Relaxed point defects in Ba2VN3 (Cmce)

Each is one defect in a periodic cell, named by the atoms that it adds and removes. Nearby atoms may have rearranged, and its site needn't be the most stable one. Unless it was free, the lattice is the bulk crystal's, which may come from another functional.

V in place of one N atom (Ba24N35V13, charge +2, atomic moments summing to 3.2 μB), loosely relaxed in r2SCAN:
72
Lattice="-8.8276 -5.7881 0 8.8276 -5.7881 0 0 0 12.9969" pbc="T T T"
V -1.278 -8.88 0.053
N -2.95 -3.904 0.714
N 2.947 -3.893 0.772
Ba -5.868 -4.191 0.932
Ba -0.059 -4.216 0.947
Ba 5.519 -4.476 1.315
N -0.312 -7.233 1.392
N 5.722 -7.011 1.824
N -6.059 -6.929 1.762
Ba 2.745 -6.559 1.901
Ba -3.022 -6.471 1.949
Ba -0.054 -0.714 1.885
V -3.011 -2.952 2.208
V 2.839 -2.865 2.218
V -0.152 -8.718 2.321
N 1.413 -8.969 3.204
N -4.475 -3.458 3.242
N 1.388 -3.4 3.221
N -1.583 -9.214 3.321
N -1.522 -3.285 3.256
N 4.302 -3.132 3.346
V 2.931 -8.695 4.304
V -0.036 -2.92 4.311
V -3.008 -8.664 4.401
Ba 5.9 -6.472 4.644
Ba -5.892 -6.435 4.588
N 3.027 -6.966 4.694
Ba -0.03 -6.457 4.665
N 0.043 -1.187 4.711
N -2.838 -6.942 4.801
Ba -0.016 -10.014 5.498
Ba -2.971 -4.179 5.525
Ba 2.892 -4.187 5.536
N 2.882 -9.677 5.767
N -0.045 -3.908 5.781
N 5.794 -3.893 5.844
N 0.076 -7.698 7.163
N 5.942 -7.673 7.221
N -5.769 -7.715 7.271
Ba -2.936 -7.399 7.529
Ba 2.984 -7.386 7.473
Ba 0.052 -1.632 7.457
N -0.116 -10.439 8.2
Ba -0.039 -5.11 8.349
N -2.998 -4.606 8.28
N 2.763 -4.628 8.302
Ba -5.83 -5.138 8.364
Ba 5.939 -5.131 8.419
V 0.042 -8.712 8.606
V -2.901 -2.873 8.687
V 2.975 -2.919 8.725
N 1.575 -8.466 9.644
N -1.385 -8.164 9.681
N -1.391 -2.533 9.728
N -4.313 -8.582 9.837
N 4.499 -8.15 9.769
N 1.573 -2.285 9.784
V -2.754 -8.673 10.829
V 3.048 -8.714 10.772
V 0.102 -2.842 10.79
Ba 0.229 -11.011 10.889
Ba -2.874 -5.07 11.104
Ba 3.075 -5.084 11.071
N -5.675 -4.652 11.216
N 0.229 -4.565 11.165
Ba 0.285 -7.103 11.609
N 6.458 -4.48 11.55
Ba -5.782 -7.414 12.038
Ba 5.987 -7.359 12.027
N 2.92 -7.699 12.219
N -2.728 -7.596 12.262
N 0.003 -1.912 12.292

V in place of one N atom (Ba24N35V13, charge +4, atomic moments summing to 1.7 μB), loosely relaxed in r2SCAN:
72
Lattice="-8.8276 -5.7881 0 8.8276 -5.7881 0 0 0 12.9969" pbc="T T T"
N -2.835 -3.848 0.672
Ba -5.619 -4.206 0.753
N 3.02 -3.559 0.856
Ba 0.01 -4.196 0.956
Ba 5.73 -4.041 1.092
Ba -0.564 -0.781 1.434
N 5.638 -6.876 1.627
N 0.078 -7.011 1.738
Ba 2.898 -6.296 1.812
N 0.815 -10.175 1.867
Ba -2.803 -6.408 1.967
V -2.977 -2.798 2.092
N -6.222 -6.647 2.254
V 2.838 -2.701 2.368
V 0.094 -8.613 2.478
N -1.431 -2.971 3.12
V -7.358 -5.488 3.242
N 1.47 -3.562 3.246
N -4.428 -3.21 3.151
N -1.457 -8.999 3.349
N 4.373 -2.966 3.378
V 2.855 -8.614 4.028
V 0.105 -2.701 4.128
N 0.335 -0.858 4.235
V -2.908 -8.585 4.406
Ba 5.749 -6.406 4.53
N 2.112 -10.173 4.615
Ba 0.043 -6.296 4.689
N 2.862 -7.009 4.76
N -2.698 -6.873 4.87
Ba -5.323 -6.563 5.063
Ba -2.785 -4.04 5.407
Ba 2.932 -4.194 5.541
N -0.074 -3.557 5.641
Ba -0.269 -9.998 5.746
N 5.777 -3.846 5.827
N 5.904 -7.676 7.148
N 0.01 -7.723 7.283
N 2.99 -1.976 7.339
Ba 2.886 -7.369 7.511
Ba 0.029 -1.591 7.498
Ba -2.909 -7.409 7.631
N -3.157 -4.649 8.099
N 2.825 -4.727 8.305
N -0.069 -10.445 8.372
Ba -0.014 -5.156 8.412
Ba -5.903 -5.198 8.525
Ba 5.791 -5.176 8.471
V -2.989 -2.935 8.577
V -0.023 -8.688 8.756
V 2.938 -2.992 8.758
N -1.469 -2.708 9.633
N 1.472 -8.315 9.747
N 4.405 -8.219 9.656
N 1.472 -2.469 9.749
N -1.461 -8.22 9.84
N -4.415 -8.493 9.863
V 2.967 -8.687 10.74
V 0.006 -2.994 10.737
V -2.895 -8.724 10.919
Ba 0.023 -10.988 10.971
Ba -2.846 -5.177 11.024
Ba 2.962 -5.154 11.084
N -5.816 -4.656 11.125
N 0.118 -4.729 11.19
N 6.099 -4.649 11.396
Ba 5.854 -7.411 11.863
Ba -5.911 -7.377 12
Ba 0.061 -7.371 11.984
N 2.932 -7.722 12.211
N -0.049 -1.978 12.156
N -2.959 -7.677 12.349

V in place of one N atom (Ba24N35V13, charge +6), relaxed in r2SCAN:
72
Lattice="-8.8276 -5.7881 0 8.8276 -5.7881 0 0 0 12.9969" pbc="T T T"
Ba -5.591 -4.252 0.699
N -2.841 -3.81 0.694
Ba 0.019 -4.16 0.93
N 3.029 -3.484 0.907
Ba 5.736 -3.989 1.076
Ba -0.608 -0.709 1.367
N 5.637 -6.84 1.598
N 0.145 -7.063 1.72
Ba 2.921 -6.294 1.734
N 0.864 -10.168 1.894
Ba -2.752 -6.39 1.945
V -2.999 -2.746 2.08
N -6.151 -6.544 2.395
V 2.855 -2.665 2.416
V 0.153 -8.616 2.5
N -4.543 -3.098 3.061
N -1.446 -2.895 3.121
N 1.468 -3.515 3.25
V -7.329 -5.483 3.261
N -1.363 -8.932 3.4
N 4.387 -2.924 3.382
V 2.778 -8.611 3.989
V 0.091 -2.657 4.086
N 0.306 -0.752 4.116
V -2.881 -8.553 4.408
Ba 5.691 -6.382 4.544
N -6.685 -4.39 4.641
N 2.796 -7.067 4.783
Ba 0.024 -6.286 4.755
N -2.676 -6.855 4.874
Ba -5.253 -6.526 5.149
Ba -2.809 -3.983 5.407
Ba 2.917 -4.171 5.571
N -0.091 -3.483 5.591
Ba -0.269 -10.022 5.787
N 5.791 -3.817 5.805
N 5.903 -7.655 7.133
N -0.001 -7.718 7.275
N 2.968 -1.984 7.328
Ba 2.871 -7.353 7.53
Ba 0.015 -1.58 7.548
Ba -2.907 -7.399 7.65
N -3.166 -4.626 8.064
N 2.817 -4.717 8.295
N -0.078 -10.429 8.391
Ba -0.018 -5.154 8.442
Ba -5.912 -5.178 8.515
Ba 5.798 -5.165 8.489
V -2.994 -2.919 8.564
V -0.027 -8.669 8.759
V 2.935 -2.987 8.756
N 4.402 -8.2 9.645
N -1.473 -2.71 9.63
N 1.471 -8.284 9.746
N -1.461 -8.184 9.843
N 1.471 -2.47 9.75
N -4.412 -8.496 9.859
V 2.968 -8.675 10.732
V 0.005 -2.984 10.741
V -2.89 -8.703 10.922
Ba 0.034 -10.968 10.972
Ba -2.851 -5.164 10.994
Ba 2.964 -5.16 11.049
N -5.818 -4.647 11.094
N 0.122 -4.714 11.204
N 6.113 -4.621 11.417
Ba 5.853 -7.397 11.835
Ba -5.901 -7.366 11.946
Ba 0.071 -7.355 11.964
N 2.944 -7.725 12.218
N -0.034 -1.976 12.169
N -2.967 -7.651 12.355

V in place of one N atom (Ba24N35V13, charge -2), loosely relaxed in r2SCAN:
72
Lattice="-8.8276 -5.7881 0 8.8276 -5.7881 0 0 0 12.9969" pbc="T T T"
N 0.016 -9.725 0.697
N -2.909 -3.904 0.652
N 2.921 -3.866 0.68
Ba -5.755 -4.143 0.933
Ba 0.048 -4.191 1.01
Ba 5.904 -4.162 1.017
N 6.072 -6.869 1.636
N -5.802 -6.912 1.707
N 0.157 -6.91 1.755
Ba -2.929 -6.446 1.91
Ba 2.985 -6.41 1.909
Ba 0.062 -0.669 1.93
V -0.086 -8.665 2.12
V 2.964 -2.851 2.143
V -2.843 -2.808 2.093
N -1.421 -3.293 3.204
N 4.412 -3.265 3.216
N 1.492 -3.17 3.236
N -4.258 -3.003 3.181
N -1.508 -8.985 3.303
V 1.863 -9.616 3.692
V -2.985 -8.632 4.339
V -0.013 -2.906 4.317
V 3.173 -8.382 4.397
Ba 5.884 -6.411 4.54
Ba 0.069 -6.552 4.587
Ba -5.917 -6.655 4.67
N -3.029 -6.896 4.77
N 2.967 -6.619 4.807
N -0.061 -1.197 4.789
Ba -2.933 -4.186 5.41
N 2.589 -9.855 5.531
Ba 2.917 -4.14 5.497
Ba -0.277 -10.08 5.644
N -0.034 -3.935 5.778
N 5.794 -3.859 5.813
N -2.939 -1.957 7.195
N -0.013 -7.768 7.271
N 2.928 -1.929 7.291
Ba -2.984 -7.427 7.516
Ba 2.863 -7.413 7.484
Ba -0.054 -1.665 7.499
N -3.128 -4.701 8.195
N 2.83 -4.712 8.278
N -0.142 -10.486 8.371
Ba -5.964 -5.166 8.372
Ba -0.033 -5.186 8.365
Ba 5.793 -5.191 8.394
V -2.997 -2.976 8.634
V -0.051 -8.742 8.741
V 2.905 -2.971 8.709
N 4.386 -8.256 9.688
N -1.497 -2.713 9.714
N -4.429 -8.45 9.762
N 1.459 -8.409 9.766
N -1.49 -8.208 9.784
N 1.454 -2.517 9.752
V -2.929 -8.735 10.825
V 2.968 -8.73 10.786
V 0.001 -2.982 10.799
Ba -2.903 -5.176 11.101
Ba 2.945 -5.158 11.132
Ba 0.01 -10.965 11.158
N -5.789 -4.678 11.213
N 0.08 -4.713 11.229
N 5.989 -4.683 11.236
Ba 5.92 -7.427 11.945
Ba -5.873 -7.414 11.987
Ba 0.038 -7.427 12.022
N 2.964 -7.716 12.231
N -0.018 -1.96 12.23
N -2.984 -7.723 12.27

V in place of one N atom (Ba24N35V13, charge +3, atomic moments summing to 2.5 μB), loosely relaxed in r2SCAN:
72
Lattice="-8.8276 -5.7881 0 8.8276 -5.7881 0 0 0 12.9969" pbc="T T T"
V -1.421 -8.714 0.064
N -2.951 -3.897 0.706
N 2.957 -3.894 0.78
Ba -5.879 -4.191 0.916
Ba -0.069 -4.217 0.936
N -0.389 -7.333 1.293
Ba 5.497 -4.531 1.358
N 5.681 -7.028 1.827
N -6.056 -6.928 1.762
Ba 2.748 -6.573 1.9
Ba -0.044 -0.734 1.896
Ba -3.104 -6.426 2.002
V -3.023 -2.962 2.209
V 2.833 -2.864 2.224
V -0.182 -8.757 2.338
N 1.393 -8.945 3.197
N -4.485 -3.501 3.233
N 1.384 -3.409 3.22
N -1.586 -9.309 3.306
N -1.527 -3.274 3.253
N 4.301 -3.124 3.352
V 2.933 -8.712 4.299
V -0.037 -2.931 4.313
V -2.998 -8.688 4.391
Ba 5.907 -6.476 4.637
Ba -5.922 -6.446 4.593
N 3.034 -6.986 4.685
Ba -0.013 -6.454 4.681
N 0.052 -1.2 4.719
N -2.79 -6.97 4.777
Ba -0.011 -10.029 5.517
Ba -2.965 -4.199 5.527
Ba 2.901 -4.2 5.539
N 2.876 -9.687 5.763
N -0.044 -3.915 5.786
N 5.786 -3.898 5.842
N 0.096 -7.711 7.155
N 5.949 -7.673 7.209
N -5.754 -7.724 7.279
Ba -2.938 -7.387 7.505
Ba 2.99 -7.385 7.468
Ba 0.06 -1.632 7.47
N -0.146 -10.432 8.216
N -3.001 -4.596 8.266
N 2.753 -4.628 8.295
Ba -5.809 -5.141 8.374
Ba -0.052 -5.121 8.368
Ba 5.933 -5.142 8.385
V 0.042 -8.706 8.605
V -2.895 -2.866 8.679
V 2.983 -2.93 8.729
N 1.577 -8.475 9.639
N -1.393 -8.098 9.658
N -1.383 -2.543 9.73
N 4.511 -8.145 9.773
N 1.594 -2.277 9.795
N -4.283 -8.661 9.851
V 3.057 -8.711 10.765
V -2.718 -8.63 10.808
V 0.116 -2.831 10.79
Ba 0.284 -11.015 10.88
Ba 3.033 -5.084 11.062
Ba -2.869 -5.039 11.089
N -5.68 -4.647 11.217
N 0.251 -4.553 11.17
Ba 0.308 -7.071 11.569
N -2.202 -10.124 11.707
Ba -5.757 -7.409 12.042
Ba 5.998 -7.349 12.034
N 2.912 -7.704 12.216
N -2.752 -7.517 12.242
N -0.003 -1.908 12.298

V in place of one N atom (Ba24N35V13, charge +1, atomic moments summing to 2.4 μB), loosely relaxed in r2SCAN:
72
Lattice="-8.8276 -5.7881 0 8.8276 -5.7881 0 0 0 12.9969" pbc="T T T"
V -1.254 -8.905 0.032
N -2.936 -3.904 0.707
N 2.951 -3.887 0.762
Ba -5.895 -4.182 0.969
Ba -0.062 -4.207 0.961
Ba 5.554 -4.449 1.344
N -0.31 -7.173 1.385
N 5.734 -7.005 1.82
N -6.056 -6.924 1.762
Ba -3.009 -6.471 1.947
Ba 2.76 -6.542 1.905
Ba -0.047 -0.69 1.887
V -3.01 -2.949 2.204
V 2.841 -2.864 2.215
V -0.165 -8.689 2.282
N 1.432 -9.015 3.212
N -4.465 -3.442 3.236
N 1.389 -3.404 3.217
N -1.596 -9.202 3.341
N -1.52 -3.285 3.257
N 4.292 -3.129 3.349
V 2.909 -8.7 4.3
V -0.035 -2.925 4.306
V -3.005 -8.665 4.409
Ba -0.026 -6.492 4.649
Ba 5.876 -6.467 4.64
Ba -5.875 -6.43 4.581
N 3.012 -6.95 4.685
N 0.042 -1.191 4.71
N -2.86 -6.928 4.807
Ba -0.019 -10.022 5.473
Ba -2.972 -4.184 5.513
Ba 2.89 -4.192 5.527
N 2.878 -9.678 5.774
N -0.044 -3.916 5.779
N 5.797 -3.895 5.86
N 0.072 -7.695 7.164
N 5.94 -7.676 7.219
N -5.777 -7.712 7.275
Ba -2.937 -7.399 7.533
Ba 2.987 -7.395 7.468
Ba 0.052 -1.634 7.455
N -0.104 -10.446 8.192
Ba -0.037 -5.11 8.349
N -2.986 -4.613 8.281
N 2.764 -4.634 8.304
Ba -5.832 -5.128 8.359
Ba 5.944 -5.128 8.417
V 0.044 -8.717 8.603
V -2.897 -2.878 8.686
V 2.976 -2.921 8.726
N 1.578 -8.472 9.64
N -1.383 -8.189 9.681
N -1.39 -2.526 9.725
N -4.313 -8.579 9.833
N 4.5 -8.168 9.763
N 1.573 -2.297 9.785
V -2.758 -8.68 10.835
V 3.05 -8.718 10.774
V 0.1 -2.841 10.792
Ba 0.221 -11.003 10.908
Ba -2.873 -5.069 11.122
Ba 3.082 -5.076 11.092
N -5.677 -4.655 11.221
N 0.212 -4.565 11.17
N 6.413 -4.508 11.533
Ba 0.289 -7.118 11.618
Ba -5.781 -7.409 12.042
Ba 5.984 -7.361 12.033
N 2.938 -7.693 12.214
N -2.75 -7.608 12.269
N 0.006 -1.906 12.291

V in place of one N atom (Ba24N35V13, charge +5, atomic moments summing to 0.8 μB), loosely relaxed in r2SCAN:
72
Lattice="-8.8276 -5.7881 0 8.8276 -5.7881 0 0 0 12.9969" pbc="T T T"
Ba -5.62 -4.193 0.743
N -2.849 -3.823 0.685
Ba 0.021 -4.164 0.941
N 3.013 -3.486 0.891
Ba 5.706 -4.007 1.072
Ba -0.609 -0.722 1.378
N 5.62 -6.85 1.618
N 0.102 -7.006 1.758
Ba 2.891 -6.279 1.788
N 0.836 -10.209 1.935
Ba -2.795 -6.395 1.947
V -2.986 -2.761 2.087
N -6.146 -6.561 2.375
V 2.846 -2.659 2.407
V 0.078 -8.612 2.468
N -1.425 -2.923 3.111
N -4.438 -3.163 3.15
N -1.464 -8.995 3.316
V -7.338 -5.479 3.269
N 1.469 -3.518 3.251
N 4.366 -2.945 3.387
V 2.849 -8.605 4.019
V 0.096 -2.652 4.096
N 0.28 -0.767 4.147
V -2.894 -8.569 4.399
Ba 5.747 -6.387 4.54
N -6.657 -4.438 4.609
N 2.833 -7.008 4.744
Ba 0.051 -6.265 4.702
N -2.657 -6.867 4.857
Ba -5.249 -6.543 5.132
Ba -2.78 -3.999 5.41
Ba 2.92 -4.174 5.556
N -0.079 -3.485 5.608
Ba -0.242 -9.958 5.746
N 5.795 -3.831 5.809
N 5.904 -7.659 7.143
N 0.016 -7.697 7.279
N 2.976 -1.973 7.337
Ba 2.889 -7.352 7.511
Ba 0.022 -1.566 7.523
Ba -2.899 -7.4 7.637
N -3.165 -4.632 8.082
N 2.824 -4.716 8.3
N -0.069 -10.419 8.36
Ba -0.015 -5.138 8.42
Ba -5.901 -5.177 8.521
Ba 5.804 -5.156 8.466
V -2.993 -2.921 8.571
V -0.021 -8.662 8.752
V 2.936 -2.983 8.758
N -1.472 -2.699 9.631
N 1.472 -8.292 9.747
N 4.402 -8.204 9.653
N 1.472 -2.461 9.749
N -1.458 -8.188 9.837
N -4.412 -8.486 9.857
V 2.964 -8.67 10.74
V 0.005 -2.98 10.737
V -2.89 -8.704 10.915
Ba 0.021 -10.967 10.96
Ba -2.853 -5.158 11.018
Ba 2.957 -5.143 11.071
N -5.824 -4.64 11.124
N 0.116 -4.713 11.197
N 6.11 -4.628 11.399
Ba 5.85 -7.395 11.851
Ba -5.903 -7.36 11.964
Ba 0.056 -7.351 11.984
N 2.929 -7.707 12.216
N -0.04 -1.966 12.157
N -2.967 -7.656 12.345

V in place of one N atom (Ba24N35V13, charge +7, atomic moments summing to 0.7 μB), relaxed in r2SCAN:
72
Lattice="-8.8276 -5.7881 0 8.8276 -5.7881 0 0 0 12.9969" pbc="T T T"
N -2.89 -3.85 0.704
Ba -5.619 -4.312 0.751
Ba 0.024 -4.095 0.914
Ba 5.459 -4.095 0.902
N 2.852 -3.418 0.918
Ba -0.532 -0.538 1.488
N 5.689 -6.893 1.618
Ba 2.899 -6.452 1.8
N -0.069 -7.01 1.867
Ba -2.842 -6.434 1.86
V -2.948 -2.794 2.098
V -0.115 -8.697 2.201
V 2.782 -2.655 2.454
N -6.326 -6.524 2.577
N 1.423 -9.531 2.804
N -1.575 -9.407 2.939
N -1.367 -2.871 3.114
N -4.429 -3.24 3.153
N 1.477 -3.551 3.343
N 4.361 -2.934 3.319
V -7.275 -5.494 3.672
V 2.833 -8.897 4.003
V -2.824 -8.748 4.209
V 0.118 -2.63 4.152
N 0.232 -0.696 4.384
Ba 5.963 -6.413 4.537
N 2.593 -7.316 4.645
Ba 0.091 -6.152 4.567
N -2.412 -7.095 4.665
N -6.389 -4.587 5.038
Ba -4.952 -6.698 5.16
Ba -2.773 -4.01 5.444
Ba 3.01 -4.262 5.562
N -0.125 -3.478 5.62
Ba -0.14 -9.579 5.715
N 5.826 -3.932 5.662
N 5.801 -7.689 7.119
N 2.938 -2.017 7.246
N -0.005 -7.543 7.339
Ba 2.904 -7.358 7.517
Ba 0.07 -1.467 7.476
Ba -2.818 -7.411 7.621
N -3.024 -4.646 8.079
N 0.075 -10.292 8.252
N 2.941 -4.715 8.274
Ba 5.833 -5.165 8.42
Ba -0.015 -5.021 8.381
Ba -5.872 -5.176 8.466
V -2.993 -2.923 8.574
V 2.949 -2.972 8.703
V 0.028 -8.568 8.768
N -1.491 -2.546 9.618
N 4.368 -8.37 9.679
N 1.461 -2.526 9.717
N -4.418 -8.33 9.769
N -1.458 -8.249 9.831
N 1.471 -8.086 9.795
V -0.043 -2.904 10.737
V 2.892 -8.683 10.787
Ba -0.077 -10.939 10.87
V -2.951 -8.687 10.852
Ba 2.881 -5.187 10.98
Ba -2.884 -5.142 10.97
N -6.065 -4.644 11.134
N -0.022 -4.632 11.197
N 5.917 -4.628 11.274
Ba 5.824 -7.398 11.853
Ba -5.957 -7.348 11.865
Ba -0.024 -7.267 11.933
N -0.06 -1.879 12.182
N 2.923 -7.751 12.304
N -2.994 -7.673 12.316

V in place of one N atom (Ba24N35V13, charge -1, atomic moments summing to 2.1 μB), loosely relaxed in r2SCAN:
72
Lattice="-8.8276 -5.7881 0 8.8276 -5.7881 0 0 0 12.9969" pbc="T T T"
N -0.028 -9.726 0.626
Ba -5.831 -4.316 0.723
N -2.992 -3.89 0.716
N 2.918 -3.897 0.701
Ba -0.03 -4.184 1.033
Ba 5.887 -4.208 1.008
N -5.829 -6.972 1.733
N 0.102 -6.956 1.746
N 5.933 -6.915 1.714
Ba -2.964 -6.469 1.909
Ba 0.022 -0.68 1.922
Ba 2.962 -6.467 1.965
V -0.034 -8.708 2.069
V 2.947 -2.904 2.17
V -3.008 -2.848 2.163
N -4.581 -3.063 3.145
N 4.436 -3.296 3.222
N 1.441 -3.214 3.232
V 2.281 -9.595 3.304
N -1.428 -9.082 3.278
N -1.55 -3.272 3.275
V -2.925 -8.682 4.311
V -0.052 -2.89 4.314
Ba -5.916 -6.611 4.65
Ba 0.029 -6.464 4.575
Ba 5.996 -6.383 4.572
N -2.96 -6.946 4.725
V 3.237 -8.315 4.775
N -0.078 -1.176 4.783
N 2.751 -6.608 4.904
Ba -0.012 -9.978 5.547
Ba -2.934 -4.221 5.467
Ba 2.943 -4.106 5.507
N -6.023 -4.051 5.679
N -0.042 -3.89 5.78
N 5.874 -3.872 5.794
N -0.021 -7.722 7.249
N -2.925 -1.933 7.215
N -5.907 -7.699 7.288
Ba -2.968 -7.428 7.489
Ba -0.017 -1.632 7.501
Ba 2.886 -7.279 7.627
N -2.977 -4.681 8.23
N -0.082 -10.464 8.285
Ba -5.902 -5.124 8.306
N 2.904 -4.67 8.299
Ba -0.032 -5.159 8.365
Ba 5.878 -5.171 8.384
V -0.04 -8.726 8.696
V -2.956 -2.942 8.655
V 2.919 -2.935 8.724
N 1.453 -8.35 9.732
N 4.404 -8.28 9.702
N -1.485 -2.593 9.739
N -4.427 -8.362 9.772
N -1.496 -8.29 9.757
N 1.45 -2.547 9.775
V -2.947 -8.735 10.824
V 2.951 -8.732 10.752
V -0.017 -2.965 10.821
Ba -0.029 -10.995 11.08
Ba -2.933 -5.205 11.052
N -5.836 -4.692 11.131
Ba 2.929 -5.17 11.17
N -0.005 -4.701 11.24
N 5.898 -4.69 11.22
Ba -5.892 -7.452 11.993
Ba 0.023 -7.429 11.993
Ba 5.881 -7.436 11.991
N 2.951 -7.759 12.217
N -2.968 -7.731 12.276
N -0.019 -1.959 12.27

V in place of one Ba atom (Ba23N36V13, charge +3), loosely relaxed in r2SCAN:
72
Lattice="-8.8276 -5.7881 0 8.8276 -5.7881 0 0 0 12.9969" pbc="T T T"
N -2.919 -3.885 0.817
N 2.921 -3.885 0.818
N 0.004 -10.492 0.914
Ba -5.8 -4.18 0.996
Ba 5.802 -4.179 0.995
Ba 0.002 -4.061 0.953
V 0.003 -0.742 1.082
N 0.002 -7.337 1.549
N -1.661 -1.304 1.701
N 1.664 -1.308 1.703
Ba -2.591 -6.453 1.925
Ba 2.593 -6.455 1.923
V 0.003 -8.978 2.191
V -2.656 -2.889 2.221
V 2.659 -2.89 2.223
N -4.571 -8.495 3.147
N 4.575 -8.493 3.147
N -1.496 -9.061 3.216
N 1.501 -9.059 3.216
N -1.495 -3.729 3.328
N 1.501 -3.734 3.329
V -3.001 -8.534 4.266
V 3.006 -8.535 4.267
V 0.003 -3.07 4.338
Ba -6.206 -6.384 4.47
Ba 6.218 -6.38 4.461
Ba 0.004 -6.432 4.611
N -2.773 -6.887 4.784
N 2.78 -6.888 4.786
N 0.004 -1.357 4.778
Ba 0.003 -9.883 5.518
Ba -3.006 -4.153 5.571
Ba 3.011 -4.157 5.573
N -5.781 -3.825 5.66
N 5.786 -3.823 5.659
N 0.002 -3.956 5.838
N 0.003 -7.684 7.221
N -5.891 -7.664 7.265
N 5.895 -7.664 7.266
Ba -2.947 -7.384 7.496
Ba 2.953 -7.38 7.496
Ba 0.003 -1.637 7.481
N 0.004 -10.413 8.184
N -2.905 -4.591 8.325
N 2.912 -4.59 8.325
Ba -5.878 -5.119 8.387
Ba 0.006 -5.119 8.392
Ba 5.886 -5.115 8.383
V 0.005 -8.698 8.662
V -2.93 -2.858 8.73
V 2.936 -2.857 8.729
N -4.425 -8.255 9.804
N -1.469 -8.345 9.763
N 1.478 -8.344 9.764
N 4.431 -8.257 9.805
N -1.452 -2.415 9.828
N 1.457 -2.415 9.828
V -2.952 -8.699 10.842
V 2.959 -8.7 10.844
V 0.002 -2.777 10.861
Ba 0.005 -10.847 10.994
Ba -2.976 -5.115 11.078
Ba 2.979 -5.117 11.076
N -5.827 -4.647 11.259
N 5.828 -4.647 11.257
N 0.001 -4.493 11.263
Ba 0.004 -7.281 11.872
Ba -5.9 -7.344 12.036
Ba 5.905 -7.347 12.034
N -2.915 -7.722 12.329
N 2.922 -7.721 12.33
N 0.001 -1.643 12.392

V in place of one Ba atom (Ba23N36V13, charge +2, atomic moments summing to 0.9 μB), loosely relaxed in r2SCAN:
72
Lattice="-8.8276 -5.7881 0 8.8276 -5.7881 0 0 0 12.9969" pbc="T T T"
N -2.913 -3.878 0.803
N 2.917 -3.88 0.803
N 0.003 -10.369 0.929
Ba 0.003 -4.082 0.946
Ba -5.805 -4.187 1.014
Ba 5.808 -4.187 1.012
V 0.002 -0.716 1.102
N 0.002 -7.256 1.582
N -1.754 -1.262 1.667
N 1.757 -1.266 1.668
Ba -2.595 -6.434 1.926
Ba 2.602 -6.434 1.926
V 0.002 -8.935 2.193
V -2.671 -2.857 2.202
V 2.674 -2.858 2.203
N -1.499 -9.034 3.23
N 1.502 -9.031 3.231
N -4.557 -8.507 3.151
N 4.562 -8.507 3.151
N -1.493 -3.681 3.32
N 1.497 -3.685 3.32
V -3 -8.523 4.273
V 3.005 -8.523 4.273
V 0.002 -3.044 4.331
Ba -6.198 -6.373 4.458
Ba 6.205 -6.37 4.454
Ba 0.003 -6.421 4.602
N -2.779 -6.871 4.797
N 2.785 -6.872 4.799
N 0.003 -1.328 4.78
Ba 0.003 -9.877 5.51
Ba -3.003 -4.145 5.552
Ba 3.009 -4.146 5.552
N -5.781 -3.816 5.669
N 5.786 -3.813 5.67
N 0.002 -3.94 5.831
N 0.003 -7.701 7.233
N -5.898 -7.667 7.267
N 5.903 -7.667 7.267
Ba -2.944 -7.392 7.505
Ba 2.951 -7.394 7.505
Ba 0.003 -1.648 7.498
N 0.003 -10.439 8.191
N -2.911 -4.609 8.309
N 2.916 -4.608 8.309
Ba -5.884 -5.115 8.394
Ba 0.003 -5.125 8.395
Ba 5.893 -5.115 8.394
V 0.004 -8.725 8.671
V -2.93 -2.875 8.723
V 2.937 -2.874 8.723
N -1.471 -8.362 9.763
N 1.478 -8.362 9.763
N -4.415 -8.278 9.792
N 4.421 -8.28 9.793
N -1.46 -2.456 9.824
N 1.466 -2.456 9.825
V -2.95 -8.715 10.843
V 2.956 -8.716 10.844
V 0.003 -2.828 10.867
Ba 0.003 -10.872 11.042
Ba -2.97 -5.131 11.082
Ba 2.978 -5.129 11.083
N -5.828 -4.66 11.267
N 5.832 -4.659 11.266
N 0.002 -4.561 11.255
Ba 0.003 -7.335 11.883
Ba -5.911 -7.367 12.022
Ba 5.918 -7.365 12.021
N -2.913 -7.727 12.325
N 2.918 -7.726 12.325
N 0.002 -1.728 12.373
